Relaxed structures from a DFT study of these cases:
- bulk wurtzite Al0.67Sc0.33N; ordered alloy with zigzag chains of the rarer cation, stress-free
- bulk CsCl-type IrAl; stress-free
- a shorted capacitor of wurtzite Al0.67Sc0.33N (0001) between Ir-ended IrAl(001) electrodes; 8 cation planes thick, ordered alloy with zigzag chains of the rarer cation, CsCl-type IrAl strained to fit the film, abrupt single-domain model

They can include metastable forms, forms that only their symmetry keeps from distorting, and reference structures, such as a clean host or a free molecule. Many lattices were held, and may come from another functional. Learned potentials proposed many of the starting structures, and made any amorphous part.

An electrode's bulk crystal (IrAl), relaxed in r2SCAN+rVV10 with the lattice free:
{"group": "Pm-3m", "cell": {"a": 2.99}, "sites": [["Al", "1b", 0.5, 0.5, 0.5], ["Ir", "1a", 0, 0, 0]]}

A periodic stack of film and electrode (78 Al, 40 Ir, 72 N and 24 Sc atoms), relaxed in r2SCAN+rVV10 with its third lattice vector free:
214
Lattice="5.6364 0 0 -2.8182 14.7152 0 -1.4552 -3.2255 30.9978" pbc="T T T"
Al 2.787 1.542 0.014
Al -0.024 3.186 0.023
Al 0.049 6.489 0.009
Al 2.865 7.932 0.012
N 2.862 11.493 1.799
N 0.081 12.825 1.821
N 2.861 1.643 1.903
N 0.045 3.045 1.912
N 0.114 6.596 1.891
N 2.923 7.864 1.89
N 5.459 -0.099 2.065
N 2.67 4.758 2.109
N -0.153 9.713 2.072
Sc 1.94 9.672 2.309
Sc 1.913 -0.133 2.378
Sc -0.886 4.832 2.403
Al -0.98 11.388 2.408
Al 1.84 12.924 2.445
Al 4.647 1.582 2.478
Al 1.834 3.099 2.491
Al 1.875 6.443 2.486
Al -0.939 8.026 2.46
N -1.028 7.919 4.347
N -1.067 11.501 4.297
N 1.757 12.815 4.326
N 4.58 1.669 4.362
N 1.761 2.996 4.371
N 1.787 6.559 4.367
N 2.015 9.691 4.514
N 1.994 -0.116 4.551
N -0.807 4.796 4.576
Sc -0.098 -0.117 4.838
Sc 2.735 4.774 4.849
Sc -0.082 9.717 4.783
Al 2.826 8.013 4.925
Al 2.806 11.378 4.913
Al -0.018 12.918 4.926
Al 2.804 1.561 4.952
Al -0.011 3.105 4.956
Al 0.007 6.479 4.95
N 2.887 1.661 6.836
N 0.07 3 6.84
N 0.074 6.573 6.828
N 2.891 7.91 6.813
N 2.886 11.482 6.799
N 0.066 12.815 6.805
N -0.167 -0.116 7.017
N 2.658 4.78 7.033
N -0.17 9.7 6.985
Sc 1.922 -0.119 7.311
Sc -0.887 4.787 7.313
Sc 1.918 9.694 7.272
Al 4.664 1.562 7.428
Al 1.848 3.102 7.429
Al 1.851 6.467 7.403
Al -0.967 8.019 7.394
Al -0.974 11.374 7.393
Al 1.842 12.918 7.396
N 4.597 1.66 9.314
N 1.779 3.004 9.314
N 1.768 6.564 9.283
N -1.043 7.91 9.282
N -1.05 11.483 9.278
N 1.76 12.821 9.276
N 2.005 -0.105 9.501
N -0.808 4.775 9.505
N 1.995 9.694 9.45
Sc -0.084 -0.125 9.791
Sc 2.738 4.791 9.784
Al 2.804 8.014 9.843
Sc -0.089 9.697 9.768
Al -2.837 11.375 9.843
Al 2.822 1.569 9.909
Al 0.005 3.098 9.907
Al -0.005 6.462 9.877
Al -0.011 12.927 9.879
N 2.871 7.913 11.712
N -2.768 11.477 11.711
N 2.911 1.681 11.801
N 0.093 2.988 11.801
N 0.066 6.554 11.765
N 0.063 12.836 11.765
N -0.157 -0.129 11.978
N 2.664 4.799 11.975
N -0.179 9.696 11.97
Sc 1.943 9.694 12.228
Sc 1.928 -0.093 12.276
Sc -0.887 4.765 12.27
Al 1.852 6.484 12.345
Al -1.006 7.987 12.316
Al -1.009 11.402 12.318
Al 1.848 12.903 12.35
Al -0.949 1.547 12.394
Al 1.87 3.125 12.393
N 1.768 6.605 14.222
N -1.117 7.858 14.185
N -1.119 11.532 14.187
N 1.764 12.781 14.226
N -1.003 1.623 14.292
N 1.816 3.049 14.291
N 2.02 9.694 14.405
N 2.017 -0.051 14.477
N -0.797 4.724 14.477
Sc -0.12 9.695 14.515
Sc -0.08 -0.191 14.78
Sc 2.742 4.863 14.777
Al -0.018 6.467 14.756
Al -0.023 12.923 14.762
Al 2.856 1.615 14.869
Al 0.039 3.057 14.869
Al 2.788 8.041 14.88
Al -2.85 11.346 14.883
N -0.302 9.694 16.509
N 0.025 6.59 16.582
N 0.02 12.806 16.588
N 2.983 1.781 16.796
N 0.168 2.887 16.8
N 2.827 7.952 16.852
N -2.808 11.432 16.855
N -0.166 -0.258 16.965
N 2.66 4.928 16.963
Sc -0.833 4.771 17.144
Sc 1.977 -0.091 17.152
Al -0.938 8.077 17.174
Al -0.935 11.311 17.18
Sc 1.634 9.693 17.278
Al -0.916 1.421 17.371
Al 1.907 3.252 17.373
Al 1.676 6.549 17.456
Al 1.675 12.831 17.457
Ir 0.238 -0.546 19.277
Ir 3.098 2.266 19.338
Ir 0.28 2.403 19.332
Ir 3.059 5.212 19.277
Ir -2.546 8.174 19.271
Ir -2.547 11.207 19.273
Ir 3.115 -0.62 19.431
Ir 0.293 5.282 19.424
Ir 0.304 8.165 19.373
Ir 0.303 11.217 19.374
Al -1.119 9.691 20.702
Al 1.69 9.691 20.723
Al 1.669 -2.064 20.762
Al 4.525 -2.085 20.812
Al -1.116 0.86 20.807
Al 1.671 0.863 20.77
Al -1.145 3.804 20.773
Al 1.701 3.812 20.807
Al -1.147 6.726 20.76
Al 1.706 6.744 20.806
Ir -2.53 8.224 22.336
Ir -2.531 11.155 22.345
Ir 0.282 -0.604 22.364
Ir 3.095 -0.598 22.437
Ir 0.282 2.334 22.386
Ir 3.099 2.334 22.393
Ir 0.277 5.267 22.443
Ir 3.101 5.269 22.369
Ir 0.28 8.217 22.406
Ir 0.278 11.162 22.409
Al -1.132 -2.074 23.899
Al 1.691 -2.074 23.902
Al -1.128 0.863 23.93
Al 1.691 0.864 23.934
Al -1.125 3.801 23.936
Al 1.688 3.804 23.935
Al -1.125 6.745 23.903
Al 1.689 6.745 23.896
Al -1.119 9.685 23.894
Al 1.683 9.686 23.887
Ir 0.279 -0.618 25.442
Ir -2.536 5.289 25.447
Ir -2.541 8.213 25.397
Ir 0.283 8.197 25.444
Ir -2.544 11.166 25.408
Ir 0.278 11.176 25.435
Ir 3.1 -0.599 25.475
Ir 0.283 2.32 25.47
Ir 3.101 2.344 25.48
Ir 0.285 5.276 25.494
Al -1.175 9.685 26.946
Al -1.122 -2.108 27.044
Al 1.679 -2.098 27.02
Al 1.724 9.702 26.977
Al -1.125 0.85 27.08
Al 1.703 0.856 27.094
Al -1.115 3.836 27.052
Al 1.704 3.821 27.06
Al -1.136 6.75 27.056
Al 1.714 6.756 27.052
Ir -2.529 8.242 28.418
Ir 0.273 8.331 28.419
Ir 0.261 10.998 28.431
Ir 3.095 -0.799 28.498
Ir 0.285 -0.572 28.462
Ir 0.302 2.5 28.482
Ir -2.507 5.191 28.486
Ir -2.512 11.2 28.486
Ir 3.143 2.216 28.55
Ir 0.329 5.523 28.632
N 0.27 9.632 30.207
N 0.366 3.235 30.437
N 3.087 -1.454 30.483
N 0.265 -0.275 30.491
N -2.45 4.721 30.486
N -2.514 8.28 30.454
N -2.27 11.379 30.637
N -2.238 1.642 30.663
N 0.59 6.372 30.692
Sc -1.495 6.509 30.832
Sc 1.342 1.464 30.894
Al 1.342 8.128 30.901
Al -1.48 9.73 30.935
Sc 1.298 11.458 30.87
